Relaxed structures: P42/mnm ZnF2(100) on Cmc21 Sr2Nb2O7(010)

3 cells of ZnF2(100) on 2 of Sr2Nb2O7(010), with [01-1] along [001]; the film is strained by +4.1% and −1.2% in the plane and −1.9% along its normal. The learned potential PET-MAD placed the film on the substrate, for up to three pairs of terminations. DFT then relaxed up to 6 Å on each side of the interface, with the rest of the substrate held and the rest of the film rigid, and the same atoms of each slab alone.

The interface (48 F, 16 Nb, 56 O, 16 Sr and 24 Zn atoms), relaxed in r2SCAN+rVV10:
160
Lattice="0 5.7132 0 -7.9218 0 0 0 0 57.6" pbc="T T F"
O -7.919 1.044 6.741
O -3.958 1.044 6.741
O -7.919 3.892 7.119
O -3.958 3.892 7.119
Sr -5.94 2.408 7.43
Sr -1.979 2.408 7.43
Nb -7.917 5.456 8.013
Nb -3.957 5.456 8.013
O -5.94 5.666 8.395
O -1.979 5.666 8.395
O -7.92 1.749 9.422
O -3.959 1.749 9.422
O -7.92 4.607 9.967
O -3.959 4.607 9.967
Nb -7.91 2.877 10.877
Nb -3.949 2.877 10.877
Sr -5.936 0.021 11.029
Sr -1.975 0.021 11.029
O -5.94 2.993 11.112
O -1.979 2.993 11.112
O -3.961 1.424 12.218
O 0 1.424 12.218
O -3.961 4.28 12.634
O 0 4.28 12.634
O -5.941 0.142 13.729
O -1.98 0.142 13.729
Sr -5.941 2.875 13.804
Sr -1.98 2.875 13.804
Nb -3.961 0.006 13.98
Nb 0 0.006 13.98
O -3.961 1.74 14.898
O 0 1.74 14.898
O -3.961 4.558 15.401
O 0 4.558 15.401
O -5.941 2.883 16.453
O -1.98 2.883 16.453
Nb -3.961 2.689 16.756
Nb 0 2.689 16.756
O -3.961 1.18 17.767
O 0 1.18 17.767
Sr -5.941 5.352 17.924
Sr -1.98 5.352 17.924
O -3.961 3.9 18.169
O 0 3.9 18.169
O -5.941 1.043 20.01
O -1.98 1.043 20.01
Sr -3.961 2.495 20.255
Sr 0 2.495 20.255
O -5.941 4.036 20.411
O -1.98 4.036 20.411
Nb -5.941 5.546 21.423
Nb -1.98 5.546 21.423
O -3.961 0.026 21.725
O 0 0.026 21.725
O -5.941 1.701 22.778
O -1.98 1.701 22.778
O -5.941 4.597 23.28
O -1.98 4.597 23.28
Nb -5.941 2.863 24.198
Nb -1.98 2.863 24.198
Sr -3.961 0.018 24.375
Sr 0 0.018 24.375
O -3.961 2.998 24.449
O 0 2.998 24.449
O -5.941 1.424 25.544
O -1.98 1.424 25.544
O -5.941 4.28 25.96
O -1.98 4.28 25.96
O -7.92 0.197 26.994
O -3.96 0.065 27.137
Sr -3.962 2.828 27.082
Sr -7.918 2.884 27.152
Nb -5.962 5.696 27.315
Nb -1.961 5.709 27.318
O -5.941 1.734 28.233
O -1.957 1.766 28.162
O -6.196 4.547 28.724
O -1.744 4.539 28.73
O -3.975 2.938 29.648
O -7.915 2.737 29.922
Nb -5.936 2.611 30.093
Nb -2.101 2.648 30.063
O -2.18 0.992 30.719
Sr -0.035 5.285 30.762
O -5.895 1.092 31.052
O -5.8 3.904 31.502
O -2.015 3.745 31.64
Sr -3.866 5.667 32.132
F -4.137 2.361 32.926
F -1.711 0.959 33.176
F -7.468 4.844 33.158
Zn -5.952 3.256 33.275
Zn -2.301 2.907 33.43
Zn -0.041 0.748 34.1
F -6.107 1.305 34.187
F -3.135 4.516 34.341
F -0.559 2.717 34.509
F -5.952 3.636 35.182
F -3.32 1.578 35.273
F -0.684 5.447 35.566
Zn -5.149 1.814 35.977
Zn -2.681 5.531 36.032
Zn -7.878 3.63 36.151
F -7.07 1.868 36.839
F -4.562 5.709 36.835
F -1.884 3.772 36.889
F -1.857 0.943 37.531
F -4.483 2.89 37.485
F -7.112 4.722 37.566
Zn -7.89 0.782 38.35
Zn -2.609 2.686 38.35
Zn -5.249 4.591 38.35
F -6.052 0.574 39.255
F -0.77 2.478 39.255
F -3.411 4.383 39.255
F -3.412 1.526 39.742
F -6.053 3.43 39.742
F -0.771 5.335 39.742
Zn -5.25 1.734 40.648
Zn -7.891 3.639 40.648
Zn -2.609 5.543 40.648
F -4.446 0.038 41.554
F -7.087 1.943 41.554
F -1.806 3.847 41.554
F -1.804 0.992 42.038
F -4.445 2.896 42.038
F -7.086 4.801 42.038
Zn -7.89 0.782 42.946
Zn -2.609 2.686 42.946
Zn -5.249 4.591 42.946
F -6.052 0.574 43.85
F -0.77 2.478 43.85
F -3.411 4.383 43.85
F -3.412 1.526 44.337
F -6.053 3.43 44.337
F -0.771 5.335 44.337
Zn -5.25 1.734 45.243
Zn -7.891 3.639 45.243
Zn -2.609 5.543 45.243
F -4.452 0.037 46.137
F -7.093 1.941 46.137
F -1.812 3.845 46.137
F -1.814 0.988 46.645
F -4.454 2.893 46.645
F -7.095 4.797 46.645
Zn -7.887 0.78 47.538
Zn -2.606 2.684 47.538
Zn -5.247 4.589 47.538
F -6.023 0.593 48.418
F -0.742 2.497 48.418
F -3.383 4.401 48.418
F -3.366 1.613 49.004
F -6.007 3.517 49.004
F -0.726 5.422 49.004
Zn -5.233 1.65 49.889
Zn -7.873 3.554 49.889
Zn -2.592 5.459 49.889
F -4.219 0.235 50.822
F -6.859 2.14 50.822
F -1.578 4.044 50.822

The strained slab of P42/mnm ZnF2(100) alone (48 F and 24 Zn atoms), relaxed in r2SCAN+rVV10:
72
Lattice="0 5.7132 0 -7.9218 0 0 0 0 32" pbc="T T F"
F -1.52 1.164 6.98
F -4.162 3.066 6.981
F -6.801 4.973 6.98
Zn -7.834 0.664 7.915
Zn -2.553 2.569 7.914
Zn -5.194 4.473 7.914
F -5.996 0.701 8.783
F -0.715 2.604 8.784
F -3.356 4.509 8.783
F -3.365 1.563 9.397
F -6.005 3.467 9.396
F -0.724 5.372 9.397
Zn -5.239 1.739 10.268
Zn -7.879 3.644 10.268
Zn -2.598 5.548 10.268
F -4.451 0.04 11.154
F -7.092 1.944 11.154
F -1.811 3.848 11.153
F -1.804 0.991 11.666
F -4.445 2.894 11.666
F -7.085 4.8 11.666
Zn -7.881 0.787 12.557
Zn -2.6 2.692 12.557
Zn -5.241 4.596 12.557
F -6.043 0.58 13.462
F -0.762 2.484 13.462
F -3.403 4.388 13.462
F -3.404 1.532 13.949
F -6.044 3.436 13.949
F -0.763 5.34 13.949
Zn -5.242 1.74 14.854
Zn -7.882 3.644 14.854
Zn -2.601 5.548 14.854
F -4.438 0.044 15.76
F -7.078 1.948 15.76
F -1.797 3.852 15.76
F -1.796 0.997 16.245
F -4.437 2.902 16.245
F -7.077 4.806 16.245
Zn -7.881 0.787 17.152
Zn -2.6 2.692 17.152
Zn -5.241 4.596 17.152
F -6.043 0.58 18.057
F -0.762 2.484 18.057
F -3.403 4.388 18.057
F -3.404 1.532 18.544
F -6.044 3.436 18.544
F -0.763 5.34 18.544
Zn -5.242 1.74 19.45
Zn -7.882 3.644 19.45
Zn -2.601 5.548 19.45
F -4.444 0.042 20.344
F -7.084 1.946 20.344
F -1.803 3.851 20.344
F -1.805 0.994 20.852
F -4.446 2.898 20.852
F -7.087 4.803 20.852
Zn -7.879 0.785 21.744
Zn -2.598 2.69 21.744
Zn -5.238 4.594 21.744
F -6.015 0.598 22.625
F -0.734 2.502 22.625
F -3.374 4.407 22.625
F -3.358 1.618 23.21
F -5.998 3.523 23.21
F -0.717 5.427 23.21
Zn -5.224 1.655 24.096
Zn -7.865 3.56 24.096
Zn -2.584 5.464 24.096
F -4.21 0.241 25.028
F -6.851 2.145 25.028
F -1.57 4.049 25.028
